Relaxed point defects in Ti4BN2 (Cmcm)

Each is one defect in a periodic cell, named by the atoms that it adds and removes. Nearby atoms may have rearranged, and its site needn't be the most stable one. Unless it was free, the lattice is the bulk crystal's, which may come from another functional.

O in place of one N atom (B14N27OTi56), relaxed in r2SCAN:
98
Lattice="0 -9.8793 0 0 0 10.212 -10.6642 4.9397 0" pbc="T T T"
Ti -10.662 -4.935 0.011
Ti -7.615 -4.934 0.008
Ti -4.573 -4.938 0.003
Ti -6.086 0.002 0.003
Ti -3.044 0.006 0.009
N -6.093 -6.28 0.646
N -3.04 -6.278 0.647
N -7.619 -1.339 0.647
N -4.566 -1.34 0.646
N -1.521 -1.344 0.646
N -9.138 3.595 0.646
O -10.662 -1.333 0.658
Ti -4.569 -7.605 1.182
Ti -1.546 -7.638 1.199
Ti -9.113 -2.699 1.199
Ti -6.09 -2.665 1.182
Ti -3.044 -2.665 1.184
Ti -10.662 2.271 1.184
Ti -7.615 2.274 1.184
B -10.662 -3.886 2.541
B -7.613 -3.891 2.545
B -3.047 1.049 2.544
Ti -9.139 -5.512 2.553
Ti -6.089 -5.514 2.555
Ti -3.047 -5.512 2.554
B -4.569 -3.888 2.554
B -1.518 -3.898 2.555
Ti -10.662 -0.578 2.563
Ti -7.612 -0.572 2.554
Ti -4.57 -0.575 2.554
Ti -1.521 -0.572 2.553
B -9.141 1.042 2.555
B -6.09 1.052 2.554
Ti -4.569 -7.606 3.924
Ti -1.521 -7.609 3.921
Ti -9.138 -2.669 3.921
Ti -6.09 -2.666 3.924
Ti -3.042 -2.666 3.923
Ti -10.662 2.273 3.923
Ti -7.617 2.273 3.923
N -6.092 -6.281 4.462
N -3.044 -6.282 4.46
N -10.662 -1.339 4.457
N -7.615 -1.342 4.46
N -4.567 -1.341 4.462
N -1.521 -1.341 4.461
N -9.139 3.599 4.461
Ti -10.662 -4.938 5.108
Ti -7.616 -4.939 5.111
Ti -4.568 -4.939 5.109
Ti -1.52 -4.937 5.103
Ti -9.14 0.003 5.103
Ti -6.091 0.001 5.109
Ti -3.044 0 5.111
N -1.52 -8.533 5.754
N -9.139 -3.594 5.754
N -6.092 -3.595 5.752
N -3.044 -3.595 5.75
N -10.662 1.344 5.753
N -7.615 1.344 5.75
N -4.567 1.344 5.752
Ti -3.045 -7.209 6.29
Ti -10.662 -2.269 6.294
Ti -7.614 -2.27 6.29
Ti -4.567 -2.271 6.288
Ti -1.52 -2.27 6.289
Ti -9.139 2.67 6.289
Ti -6.092 2.669 6.288
B -7.616 -5.986 7.654
B -4.57 -5.986 7.655
B -1.523 -5.986 7.672
Ti -9.141 -4.359 7.662
Ti -6.092 -4.363 7.659
Ti -3.045 -4.362 7.657
B -9.137 -1.046 7.672
B -6.089 -1.047 7.655
B -3.043 -1.047 7.654
Ti -10.662 0.576 7.664
Ti -7.614 0.577 7.657
Ti -4.567 0.577 7.66
Ti -1.518 0.581 7.662
B -10.662 3.893 7.66
Ti -3.047 -7.209 9.031
Ti -10.661 -2.279 9.017
Ti -7.612 -2.27 9.031
Ti -4.565 -2.27 9.03
Ti -1.517 -2.264 9.029
Ti -9.142 2.676 9.029
Ti -6.095 2.67 9.03
N -1.52 -8.532 9.57
N -9.139 -3.593 9.57
N -6.09 -3.596 9.566
N -3.048 -3.592 9.565
N -10.662 1.329 9.576
N -7.611 1.347 9.565
N -4.569 1.344 9.566
Ti -1.559 -4.922 10.195
Ti -9.1 0.018 10.194

One N vacancy (B14N27Ti56), relaxed in r2SCAN:
97
Lattice="0 -9.8793 0 0 0 10.212 -10.6642 4.9397 0" pbc="T T T"
Ti 0 -9.856 0.023
Ti -7.61 -4.933 0.012
Ti -4.573 -4.937 0.006
Ti -6.091 0.002 0.006
Ti -3.055 0.007 0.012
N -6.098 -6.28 0.645
N -3.048 -6.274 0.639
N -7.616 -1.334 0.639
N -4.566 -1.34 0.645
N -1.523 -1.339 0.651
N -9.141 3.601 0.651
Ti -1.599 -7.654 1.2
Ti -4.578 -7.606 1.177
Ti -9.065 -2.715 1.2
Ti -6.086 -2.666 1.177
Ti -3.044 -2.661 1.186
Ti 0 -2.683 1.188
Ti -7.621 2.278 1.186
B 0 -8.779 2.501
Ti -3.042 -5.513 2.549
B -7.605 -3.895 2.523
Ti -7.622 -0.573 2.549
B -3.06 1.045 2.523
Ti -9.154 -5.505 2.556
Ti -6.091 -5.52 2.556
Ti 0 -5.516 2.562
B -4.571 -3.893 2.554
B -1.524 -3.89 2.563
Ti -4.573 -0.58 2.556
Ti -1.51 -0.565 2.556
B -9.14 1.05 2.563
B -6.093 1.046 2.554
Ti -4.57 -7.609 3.92
Ti -1.523 -7.619 3.923
Ti -9.142 -2.679 3.923
Ti -6.094 -2.669 3.92
Ti -3.042 -2.667 3.925
Ti 0 -2.672 3.925
Ti -7.622 2.273 3.925
N 0 -6.29 4.45
N -6.095 -6.285 4.463
N -3.047 -6.287 4.457
N -7.617 -1.347 4.457
N -4.569 -1.345 4.463
N -1.524 -1.341 4.465
N -9.141 3.599 4.465
Ti -7.619 -4.948 5.124
Ti -4.571 -4.942 5.106
Ti -1.52 -4.942 5.098
Ti -9.144 -0.003 5.098
Ti -6.093 -0.002 5.106
Ti -3.046 -0.008 5.124
Ti 0 -0.012 5.137
N -6.093 -3.598 5.749
N -3.047 -3.598 5.747
N -7.617 1.341 5.747
N -4.571 1.342 5.749
N -1.523 -8.537 5.757
N -9.142 -3.597 5.757
N 0 -3.602 5.758
Ti -3.046 -7.212 6.288
Ti 0 -7.21 6.304
Ti -7.618 -2.272 6.288
Ti -4.571 -2.274 6.288
Ti -1.519 -2.276 6.291
Ti -9.145 2.664 6.291
Ti -6.093 2.666 6.288
B -7.616 -5.991 7.646
B -3.048 -1.051 7.646
B -4.569 -5.986 7.651
B -1.53 -5.989 7.654
Ti -9.142 -4.361 7.668
Ti -6.097 -4.363 7.658
Ti -3.046 -4.362 7.654
Ti 0 -4.379 7.672
B 0 -1.05 7.652
B -9.134 -1.049 7.654
B -6.095 -1.046 7.651
Ti -7.618 0.578 7.654
Ti -4.567 0.577 7.658
Ti -1.522 0.578 7.668
Ti -3.044 -7.205 9.033
Ti 0 -7.23 9.036
Ti -7.62 -2.265 9.033
Ti -4.564 -2.269 9.027
Ti -1.511 -2.262 9.034
Ti -9.153 2.678 9.034
Ti -6.1 2.671 9.027
N -1.531 -8.537 9.573
N -9.133 -3.598 9.573
N -6.088 -3.596 9.562
N -3.051 -3.59 9.564
N 0 -3.635 9.589
N -7.613 1.35 9.564
N -4.576 1.344 9.562
Ti -1.578 -4.904 10.202
Ti -9.086 0.036 10.202

Cu in place of one Ti atom (B14CuN28Ti55), relaxed in r2SCAN:
98
Lattice="0 -9.8793 0 0 0 10.212 -10.6642 4.9397 0" pbc="T T T"
Ti -7.617 -4.937 0.008
Ti -4.564 -4.944 0.003
Ti -1.504 -4.942 0.013
Ti -9.155 -0.002 0.013
Ti -6.095 -0.005 0.003
Ti -3.042 0.002 0.008
N -6.091 -6.283 0.647
N -10.662 -1.365 0.57
N -4.568 -1.343 0.647
N -1.521 -1.342 0.647
N -9.139 3.597 0.646
N -3.027 -6.278 0.654
N -7.632 -1.339 0.654
Ti -4.563 -7.605 1.187
Ti -1.481 -7.574 1.188
Ti -6.096 -2.665 1.187
Ti -3.033 -2.678 1.183
Ti -9.178 -2.634 1.188
Ti -10.662 2.288 1.185
Ti -7.627 2.262 1.183
Ti -9.141 -5.507 2.554
Ti -6.101 -5.515 2.554
Ti -3.036 -5.502 2.554
B -10.662 -3.89 2.554
B -7.614 -3.888 2.554
B -4.559 -3.904 2.554
B -1.515 -3.885 2.555
Ti -7.623 -0.562 2.554
Ti -4.558 -0.575 2.554
Ti -1.518 -0.568 2.554
Cu -10.661 -0.381 2.553
B -6.1 1.036 2.554
B -9.144 1.055 2.554
B -3.045 1.052 2.554
Ti -4.563 -7.604 3.921
Ti -1.481 -7.573 3.92
Ti -6.096 -2.665 3.92
Ti -3.032 -2.678 3.924
Ti -9.178 -2.633 3.92
Ti -10.662 2.289 3.923
Ti -7.627 2.262 3.924
N -6.091 -6.282 4.461
N -3.027 -6.278 4.454
N -10.662 -1.364 4.537
N -7.632 -1.338 4.454
N -4.568 -1.343 4.461
N -1.521 -1.342 4.461
N -9.139 3.598 4.462
Ti -10.662 -4.935 5.119
Ti -7.617 -4.937 5.099
Ti -4.564 -4.944 5.105
Ti -1.504 -4.941 5.095
Ti -9.156 -0.002 5.095
Ti -6.095 -0.004 5.105
Ti -3.042 0.003 5.1
N -1.521 -8.535 5.746
N -9.138 -3.595 5.747
N -6.093 -3.598 5.749
N -10.662 1.339 5.744
N -4.566 1.342 5.749
N -3.038 -3.603 5.752
N -7.621 1.337 5.752
Ti -3.042 -7.215 6.285
Ti -10.662 -2.29 6.317
Ti -7.617 -2.275 6.285
Ti -4.567 -2.278 6.287
Ti -1.519 -2.274 6.292
Ti -9.141 2.665 6.292
Ti -6.092 2.662 6.287
B -7.609 -5.996 7.66
B -4.567 -5.994 7.66
B -1.52 -5.99 7.66
Ti -9.128 -4.382 7.66
Ti -6.087 -4.367 7.66
Ti -3.045 -4.371 7.66
B -9.139 -1.051 7.66
B -6.092 -1.054 7.66
B -3.05 -1.057 7.66
Ti -10.662 0.57 7.66
Ti -7.614 0.569 7.66
Ti -4.572 0.572 7.66
Ti -1.531 0.557 7.66
B -10.662 3.893 7.66
Ti -3.042 -7.215 9.034
Ti -10.662 -2.289 9.002
Ti -7.617 -2.275 9.034
Ti -4.567 -2.278 9.033
Ti -1.519 -2.275 9.028
Ti -9.141 2.665 9.028
Ti -6.092 2.662 9.033
N -1.521 -8.535 9.573
N -9.138 -3.595 9.573
N -6.093 -3.598 9.571
N -3.038 -3.603 9.568
N -10.662 1.339 9.576
N -7.621 1.337 9.568
N -4.566 1.341 9.571
Ti -10.662 -4.936 10.2

Cu in place of one B atom (B13CuN28Ti56), relaxed in r2SCAN:
98
Lattice="0 -9.8793 0 0 0 10.212 -10.6642 4.9397 0" pbc="T T T"
N -6.098 -6.283 0.644
N -3.067 -6.262 0.634
N 0 -6.267 0.62
N -1.527 -1.359 0.628
N -7.597 -1.322 0.634
N -4.566 -1.343 0.644
N -9.138 3.58 0.628
Ti -1.566 -7.542 1.127
Ti -9.098 -2.602 1.127
Ti -4.571 -7.606 1.18
Ti -6.093 -2.666 1.18
Ti -3.066 -2.682 1.174
Ti 0 -2.678 1.165
Ti -7.598 2.257 1.174
Cu 0 -8.785 2.553
Ti -9.103 -5.637 2.553
Ti -6.123 -5.517 2.553
Ti -3.065 -5.495 2.553
Ti 0 -5.529 2.553
B -7.691 -3.876 2.553
B -4.599 -3.889 2.553
B -1.529 -3.876 2.553
Ti -1.561 -0.697 2.553
Ti -7.599 -0.555 2.553
Ti -4.541 -0.577 2.553
B -9.135 1.063 2.553
B -6.065 1.051 2.553
B -2.973 1.063 2.553
Ti -4.571 -7.606 3.926
Ti -6.093 -2.666 3.926
Ti -3.066 -2.682 3.932
Ti 0 -2.678 3.941
Ti -7.598 2.257 3.932
Ti -1.566 -7.542 3.979
Ti -9.098 -2.602 3.979
N -6.098 -6.283 4.462
N -3.067 -6.262 4.472
N 0 -6.267 4.486
N -1.527 -1.359 4.478
N -7.597 -1.322 4.472
N -4.566 -1.343 4.462
N -9.138 3.58 4.478
Ti -7.628 -4.944 5.113
Ti -4.586 -4.939 5.108
Ti -1.527 -4.93 5.116
Ti -9.137 0.01 5.116
Ti -6.079 0 5.108
Ti -3.036 -0.004 5.113
Ti 0 -0.028 5.177
N -1.525 -8.535 5.76
N -9.139 -3.595 5.76
N -6.097 -3.596 5.753
N -3.055 -3.6 5.761
N 0 -3.604 5.764
N -7.609 1.339 5.761
N -4.567 1.344 5.753
Ti -3.06 -7.208 6.301
Ti 0 -7.21 6.3
Ti -7.605 -2.269 6.301
Ti -4.572 -2.272 6.292
Ti -1.528 -2.285 6.298
Ti -9.137 2.654 6.298
Ti -6.092 2.667 6.292
B -7.615 -5.993 7.659
B -4.579 -5.986 7.659
B -1.53 -5.985 7.659
Ti -9.13 -4.367 7.659
Ti -6.099 -4.367 7.659
Ti -3.058 -4.372 7.659
Ti 0 -4.378 7.659
B -3.049 -1.054 7.659
B -9.134 -1.045 7.659
B -6.085 -1.046 7.659
B 0 -1.042 7.659
Ti -7.606 0.568 7.659
Ti -4.565 0.572 7.659
Ti -1.534 0.572 7.659
Ti -3.06 -7.208 9.016
Ti 0 -7.21 9.018
Ti -7.605 -2.269 9.016
Ti -4.572 -2.272 9.026
Ti -1.528 -2.285 9.02
Ti -9.137 2.654 9.02
Ti -6.092 2.667 9.026
N -1.525 -8.535 9.558
N -9.139 -3.595 9.558
N -6.097 -3.596 9.565
N -3.055 -3.6 9.557
N 0 -3.604 9.554
N -7.609 1.339 9.557
N -4.567 1.344 9.565
Ti 0 -0.028 10.141
Ti -7.628 -4.944 10.205
Ti -4.586 -4.939 10.21
Ti -1.527 -4.93 10.202
Ti -9.137 0.01 10.202
Ti -6.079 0 10.21
Ti -3.036 -0.004 10.205

Cu in place of one N atom (B14CuN27Ti56), relaxed in r2SCAN:
98
Lattice="0 -9.8793 0 0 0 10.212 -10.6642 4.9397 0" pbc="T T T"
Ti 0 -9.86 0.018
Ti -1.574 -4.937 0.009
Ti -9.091 0.003 0.009
N -6.098 -6.286 0.62
N -3.104 -6.301 0.626
N -7.56 -1.361 0.626
N -4.566 -1.346 0.62
N -1.537 -1.338 0.624
N -9.128 3.602 0.624
Ti -1.91 -7.856 1.173
Ti -4.646 -7.641 1.161
Ti -8.755 -2.916 1.173
Ti -6.018 -2.702 1.161
Ti -3.049 -2.66 1.161
Ti 0 -2.654 1.187
Ti -7.615 2.28 1.161
Cu 0 -6.752 1.35
B 0 -8.775 2.371
Ti -9.145 -5.515 2.54
Ti -6.077 -5.519 2.545
Ti -3.034 -5.492 2.536
Ti -7.631 -0.552 2.536
Ti -4.587 -0.579 2.545
Ti -1.519 -0.575 2.54
B -4.573 -3.895 2.569
B -1.591 -3.754 2.557
B -6.091 1.045 2.569
B -9.073 1.186 2.557
Ti 0 -5.157 2.818
B -7.578 -3.952 2.752
B -3.086 0.987 2.752
Ti -4.551 -7.591 3.906
Ti -1.501 -7.587 3.894
Ti -6.113 -2.651 3.906
Ti -9.164 -2.647 3.894
Ti -3.071 -2.631 3.925
Ti -7.593 2.308 3.925
Ti 0 -2.612 3.964
N -3.034 -6.253 4.447
N -7.63 -1.314 4.447
N -6.084 -6.263 4.455
N 0 -6.245 4.502
N -4.58 -1.323 4.455
N -1.533 -1.316 4.474
N -9.131 3.623 4.474
Ti -7.615 -4.901 5.034
Ti -3.049 0.038 5.034
Ti 0 -9.871 5.112
Ti -4.565 -4.916 5.071
Ti -6.1 0.024 5.071
Ti -1.538 -4.917 5.174
Ti -9.127 0.023 5.174
N -1.526 -8.517 5.726
N -9.138 -3.577 5.726
N -6.093 -3.578 5.726
N -3.057 -3.563 5.748
N -7.607 1.377 5.748
N -4.571 1.362 5.726
N 0 -3.559 5.794
Ti -3.038 -7.197 6.265
Ti 0 -7.207 6.307
Ti -7.626 -2.257 6.265
Ti -4.581 -2.253 6.282
Ti -1.524 -2.253 6.303
Ti -9.14 2.687 6.303
Ti -6.083 2.687 6.282
B -4.57 -5.979 7.646
B -1.532 -5.988 7.632
Ti -9.138 -4.363 7.632
Ti -6.092 -4.365 7.623
Ti -3.047 -4.361 7.644
B -9.132 -1.049 7.632
B -6.094 -1.039 7.646
Ti -7.618 0.579 7.644
Ti -4.572 0.575 7.623
Ti -1.527 0.576 7.632
B -7.615 -5.983 7.711
Ti 0 -4.383 7.687
B -3.049 -1.043 7.711
B 0 -1.041 7.651
Ti 0 -7.252 9.022
Ti -3.074 -7.214 8.989
Ti -7.59 -2.275 8.989
Ti -4.56 -2.29 8.999
Ti -1.509 -2.282 9.024
Ti -6.104 2.649 8.999
Ti -9.156 2.658 9.024
N -1.558 -8.562 9.526
N -9.106 -3.622 9.526
N -6.068 -3.613 9.528
N -4.596 1.327 9.528
N -3.04 -3.614 9.559
N 0 -3.649 9.611
N -7.625 1.326 9.559
Ti -7.577 -5.016 10.068
Ti -3.088 -0.076 10.068
Ti -4.572 -4.964 10.166
Ti -6.093 -0.024 10.166

Zr in place of one Ti atom (B14N28Ti55Zr), relaxed in r2SCAN:
98
Lattice="0 -9.8793 0 0 0 10.212 -10.6642 4.9397 0" pbc="T T T"
Ti -7.592 -4.94 0
Ti -4.575 -4.94 0
Ti -1.527 -4.94 0
Ti -9.137 0 0
Ti -6.089 0 0
Ti -3.073 0 0
Zr 0 0 0
N -6.09 -6.285 0.648
N -3.056 -6.276 0.645
N 0 -6.274 0.643
N -7.608 -1.337 0.645
N -4.574 -1.345 0.648
N -1.576 -1.39 0.669
N -9.088 3.549 0.669
Ti -4.571 -7.605 1.184
Ti -1.536 -7.585 1.18
Ti -6.093 -2.666 1.184
Ti -3.066 -2.684 1.19
Ti 0 -2.702 1.198
Ti -9.129 -2.645 1.18
Ti -7.599 2.256 1.19
B 0 -8.834 2.546
Ti -9.127 -5.526 2.565
Ti -6.094 -5.516 2.558
Ti -3.052 -5.513 2.557
Ti 0 -5.512 2.556
B -7.615 -3.889 2.553
B -4.575 -3.894 2.568
B -1.527 -3.896 2.567
Ti -7.612 -0.573 2.557
Ti -4.57 -0.576 2.558
Ti -1.537 -0.587 2.565
B -9.137 1.043 2.567
B -6.089 1.046 2.568
B -3.049 1.05 2.553
Ti -4.571 -7.607 3.924
Ti -1.524 -7.605 3.921
Ti -9.14 -2.665 3.921
Ti -6.093 -2.667 3.924
Ti -3.05 -2.671 3.928
Ti 0 -2.671 3.93
Ti -7.614 2.269 3.928
N -6.094 -6.283 4.463
N -3.048 -6.282 4.459
N 0 -6.282 4.458
N -7.616 -1.342 4.459
N -4.57 -1.343 4.463
N -1.524 -1.345 4.467
N -9.14 3.595 4.467
Ti -7.616 -4.94 5.106
Ti -4.573 -4.94 5.106
Ti -1.525 -4.94 5.106
Ti -9.139 0 5.106
Ti -6.091 0 5.106
Ti -3.048 0 5.106
Ti 0 0 5.106
N -1.524 -8.534 5.745
N -9.14 -3.595 5.745
N -6.094 -3.597 5.749
N -4.57 1.343 5.749
N -3.048 -3.598 5.753
N 0 -3.598 5.754
N -7.616 1.342 5.753
Ti -3.05 -7.208 6.284
Ti 0 -7.208 6.282
Ti -7.614 -2.269 6.284
Ti -4.571 -2.272 6.288
Ti -1.524 -2.275 6.291
Ti -9.14 2.665 6.291
Ti -6.093 2.667 6.288
B -4.575 -5.985 7.644
B -1.527 -5.983 7.645
Ti -9.127 -4.353 7.647
B -9.137 -1.043 7.645
B -6.089 -1.046 7.644
Ti -1.537 0.587 7.647
B -7.615 -5.99 7.659
Ti -6.094 -4.363 7.654
Ti -3.052 -4.367 7.654
Ti 0 -4.367 7.656
B -3.049 -1.05 7.659
B 0 -1.045 7.666
Ti -7.612 0.573 7.654
Ti -4.57 0.576 7.654
Ti -3.066 -7.196 9.022
Ti 0 -7.178 9.014
Ti -7.599 -2.256 9.022
Ti -4.571 -2.274 9.028
Ti -1.536 -2.295 9.032
Ti -9.129 2.645 9.032
Ti -6.093 2.666 9.028
N -1.576 -8.489 9.543
N -9.088 -3.549 9.543
N -6.09 -3.594 9.564
N -3.056 -3.603 9.567
N 0 -3.605 9.569
N -7.608 1.337 9.567
N -4.574 1.345 9.564

Zr in place of one B atom (B13N28Ti56Zr), relaxed in r2SCAN:
98
Lattice="0 -9.8793 0 0 0 10.212 -10.6642 4.9397 0" pbc="T T T"
N -6.097 -6.282 0.644
N -3.091 -6.237 0.624
N -1.538 -1.377 0.603
N -10.662 -1.329 0.62
N -7.569 -1.298 0.624
N -4.562 -1.343 0.644
N -9.121 3.562 0.603
Ti -1.627 -7.52 1.082
Ti -9.032 -2.581 1.082
Ti -4.575 -7.607 1.181
Ti -6.084 -2.668 1.181
Ti -3.07 -2.691 1.171
Ti -7.59 2.249 1.171
Ti -10.662 2.254 1.162
Ti -6.126 -5.513 2.554
Ti -3.079 -5.481 2.554
B -7.73 -3.876 2.553
B -4.611 -3.887 2.553
B -1.532 -3.874 2.553
Zr -10.661 -3.808 2.555
Ti -1.602 -0.758 2.554
Ti -10.662 -0.601 2.554
Ti -4.533 -0.573 2.554
Ti -7.58 -0.541 2.554
B -9.127 1.066 2.553
B -6.048 1.053 2.553
B -2.929 1.064 2.553
Ti -9.057 4.182 2.554
Ti -4.575 -7.608 3.927
Ti -6.084 -2.669 3.927
Ti -3.07 -2.692 3.937
Ti -7.589 2.248 3.937
Ti -10.662 2.253 3.946
Ti -1.628 -7.521 4.025
Ti -9.032 -2.582 4.026
N -6.097 -6.283 4.465
N -3.091 -6.238 4.484
N -1.538 -1.378 4.505
N -10.662 -1.33 4.488
N -7.568 -1.299 4.484
N -4.562 -1.343 4.464
N -9.121 3.561 4.506
Ti -7.609 -4.942 5.12
Ti -4.593 -4.935 5.117
Ti -1.523 -4.923 5.117
Ti -9.136 0.017 5.117
Ti -6.066 0.005 5.117
Ti -3.05 -0.003 5.121
Ti -10.662 4.899 5.131
N -1.529 -8.537 5.788
N -9.13 -3.597 5.788
N -6.09 -3.589 5.759
N -3.056 -3.598 5.767
N -10.662 1.335 5.769
N -7.603 1.342 5.767
N -4.569 1.351 5.759
Ti -3.069 -7.199 6.313
Ti -10.661 -2.265 6.305
Ti -7.591 -2.259 6.313
Ti -4.57 -2.266 6.298
Ti -1.527 -2.297 6.313
Ti -9.132 2.643 6.313
Ti -6.089 2.674 6.298
B -7.61 -5.985 7.658
B -4.579 -5.975 7.659
B -1.529 -5.984 7.658
Ti -9.125 -4.367 7.66
Ti -6.097 -4.364 7.66
Ti -3.054 -4.371 7.66
B -9.13 -1.044 7.658
B -6.081 -1.036 7.659
B -3.049 -1.045 7.658
Ti -10.662 0.551 7.66
Ti -7.605 0.569 7.66
Ti -4.562 0.576 7.66
Ti -1.534 0.573 7.66
B -10.662 3.901 7.659
Ti -3.069 -7.198 9.006
Ti -10.661 -2.264 9.015
Ti -7.59 -2.258 9.006
Ti -4.57 -2.265 9.022
Ti -1.528 -2.296 9.007
Ti -9.132 2.644 9.007
Ti -6.089 2.675 9.022
N -1.529 -8.536 9.531
N -9.13 -3.597 9.531
N -6.09 -3.588 9.561
N -3.056 -3.597 9.553
N -10.662 1.336 9.55
N -7.603 1.342 9.553
N -4.569 1.351 9.561
Ti -7.609 -4.941 10.201
Ti -4.593 -4.934 10.204
Ti -1.524 -4.922 10.205
Ti -9.136 0.018 10.205
Ti -6.066 0.006 10.204
Ti -3.05 -0.002 10.2
Ti -10.662 4.9 10.191

Zr in place of one N atom (B14N27Ti56Zr), relaxed in r2SCAN:
98
Lattice="0 -9.8793 0 0 0 10.212 -10.6642 4.9397 0" pbc="T T T"
N -6.077 -6.282 0.614
N -3.107 -6.292 0.614
N -7.557 -1.352 0.614
N -4.587 -1.343 0.614
N -1.542 -1.34 0.603
N -9.123 3.6 0.603
Ti -1.878 -7.854 1.14
Ti -8.786 -2.915 1.14
Ti -3.079 -2.653 1.142
Ti -7.585 2.287 1.142
Ti -4.614 -7.636 1.153
Ti -6.05 -2.697 1.153
Ti 0 -2.657 1.153
Zr 0 -6.693 1.598
Ti -9.121 -5.59 2.539
Ti -6.065 -5.529 2.539
Ti -3 -5.479 2.525
B -1.617 -3.664 2.491
Ti -1.543 -0.651 2.539
Ti -4.599 -0.589 2.539
Ti -7.665 -0.539 2.525
B -9.047 1.275 2.491
B 0 -8.878 2.59
B -4.571 -3.895 2.562
B -6.093 1.045 2.562
B -7.585 -3.965 2.708
B -3.079 0.974 2.708
Ti 0 -4.981 2.979
Ti -4.537 -7.598 3.899
Ti -1.51 -7.593 3.935
Ti -9.154 -2.653 3.935
Ti -6.128 -2.658 3.899
Ti -3.092 -2.644 3.925
Ti -7.573 2.296 3.925
Ti 0 -2.611 3.976
N -6.073 -6.273 4.447
N -3.029 -6.253 4.441
N -7.636 -1.313 4.441
N -4.591 -1.334 4.447
N -1.547 -1.334 4.481
N -9.117 3.605 4.481
N 0 -6.244 4.574
Ti 0 -9.862 5.044
Ti -7.604 -4.914 5.033
Ti -3.061 0.025 5.033
Ti -4.564 -4.923 5.065
Ti -6.1 0.017 5.065
Ti -1.551 -4.941 5.256
Ti -9.113 -0.001 5.256
N -1.526 -8.541 5.738
N -9.139 -3.601 5.738
N -6.094 -3.586 5.721
N -3.063 -3.566 5.746
N -7.601 1.373 5.746
N -4.57 1.353 5.721
N 0 -3.548 5.809
Ti -3.046 -7.206 6.271
Ti 0 -7.232 6.316
Ti -7.618 -2.267 6.271
Ti -4.592 -2.257 6.275
Ti -1.533 -2.25 6.303
Ti -9.131 2.689 6.303
Ti -6.072 2.683 6.275
B -4.566 -5.98 7.644
B -1.532 -5.98 7.619
Ti -9.127 -4.392 7.623
Ti -6.088 -4.37 7.619
Ti -3.059 -4.354 7.639
B -9.132 -1.04 7.619
B -6.098 -1.04 7.644
Ti -1.538 0.547 7.623
Ti -7.605 0.586 7.639
Ti -4.576 0.57 7.619
B -7.604 -5.992 7.687
Ti 0 -4.368 7.682
B -3.061 -1.052 7.687
B 0 -1.047 7.679
Ti 0 -7.267 9.027
Ti -3.07 -7.213 8.975
Ti -7.594 -2.273 8.975
Ti -4.579 -2.278 8.99
Ti -1.522 -2.266 9.01
Ti -9.142 2.673 9.01
Ti -6.085 2.662 8.99
N -1.557 -8.577 9.491
N -9.107 -3.637 9.491
N -6.074 -3.609 9.524
N -3.048 -3.6 9.546
N -7.616 1.34 9.546
N -4.59 1.331 9.524
N 0 -3.611 9.572
Ti -7.575 -5.003 10.091
Ti -3.089 -0.063 10.091
Ti -4.575 -4.957 10.163
Ti -1.588 -4.913 10.175
Ti -9.076 0.027 10.175
Ti -6.09 -0.018 10.163
Ti 0 -0.001 10.202

W in place of one Ti atom (B14N28Ti55W), relaxed in r2SCAN:
98
Lattice="0 -9.8793 0 0 0 10.212 -10.6642 4.9397 0" pbc="T T T"
Ti -10.662 -4.935 0.011
Ti -7.618 -4.936 0.005
Ti -4.572 -4.937 0.004
Ti -1.529 -4.923 0.035
Ti -9.129 0.016 0.034
Ti -6.088 0.003 0.002
Ti -3.042 0.003 0.004
N -6.094 -6.282 0.644
N -3.045 -6.285 0.644
N -7.614 -1.346 0.644
N -4.566 -1.342 0.644
N -1.519 -1.347 0.647
N -9.14 3.593 0.647
N -10.662 -1.333 0.65
Ti -4.571 -7.607 1.185
Ti -1.522 -7.616 1.194
Ti -9.137 -2.677 1.195
Ti -6.089 -2.668 1.185
Ti -3.045 -2.669 1.183
Ti -10.661 2.265 1.184
Ti -7.614 2.271 1.183
Ti -9.136 -5.521 2.554
Ti -6.091 -5.513 2.554
Ti -3.057 -5.524 2.554
B -10.661 -3.919 2.554
B -7.613 -3.891 2.555
B -4.562 -3.895 2.554
B -1.521 -3.922 2.555
Ti -7.602 -0.585 2.554
Ti -4.568 -0.574 2.553
Ti -1.523 -0.581 2.554
W -10.662 -0.54 2.555
B -9.139 1.018 2.558
B -6.098 1.045 2.555
B -3.047 1.048 2.554
Ti -4.57 -7.606 3.923
Ti -1.522 -7.616 3.914
Ti -9.137 -2.677 3.914
Ti -6.088 -2.668 3.922
Ti -3.044 -2.669 3.924
Ti -10.662 2.266 3.925
Ti -7.614 2.272 3.925
N -6.094 -6.281 4.463
N -3.045 -6.285 4.464
N -10.661 -1.333 4.458
N -7.614 -1.345 4.464
N -4.565 -1.341 4.463
N -1.519 -1.346 4.461
N -9.14 3.594 4.462
Ti -10.661 -4.935 5.097
Ti -7.618 -4.935 5.103
Ti -4.572 -4.935 5.103
Ti -1.529 -4.922 5.072
Ti -9.129 0.019 5.069
Ti -6.087 0.004 5.102
Ti -3.042 0.005 5.102
N -1.52 -8.529 5.747
N -9.139 -3.589 5.748
N -6.092 -3.594 5.753
N -3.045 -3.595 5.757
N -10.661 1.341 5.76
N -7.614 1.345 5.756
N -4.567 1.345 5.753
Ti -3.049 -7.209 6.289
Ti -10.661 -2.258 6.284
Ti -7.61 -2.269 6.289
Ti -4.566 -2.267 6.29
Ti -1.521 -2.265 6.292
Ti -9.139 2.675 6.292
Ti -6.093 2.673 6.291
B -7.618 -5.982 7.66
B -4.57 -5.984 7.66
B -1.524 -5.991 7.66
Ti -9.143 -4.353 7.66
Ti -6.093 -4.363 7.66
Ti -3.041 -4.367 7.66
B -9.135 -1.051 7.662
B -6.089 -1.044 7.661
B -3.042 -1.043 7.661
Ti -10.662 0.573 7.66
Ti -7.618 0.574 7.659
Ti -4.566 0.578 7.66
Ti -1.517 0.587 7.66
B -10.662 3.9 7.66
Ti -3.049 -7.209 9.031
Ti -10.662 -2.259 9.037
Ti -7.611 -2.27 9.031
Ti -4.566 -2.268 9.029
Ti -1.52 -2.266 9.028
Ti -9.139 2.675 9.027
Ti -6.094 2.672 9.029
N -1.52 -8.529 9.572
N -9.14 -3.59 9.572
N -6.093 -3.595 9.566
N -3.045 -3.595 9.563
N -10.661 1.341 9.56
N -7.614 1.345 9.563
N -4.567 1.345 9.566
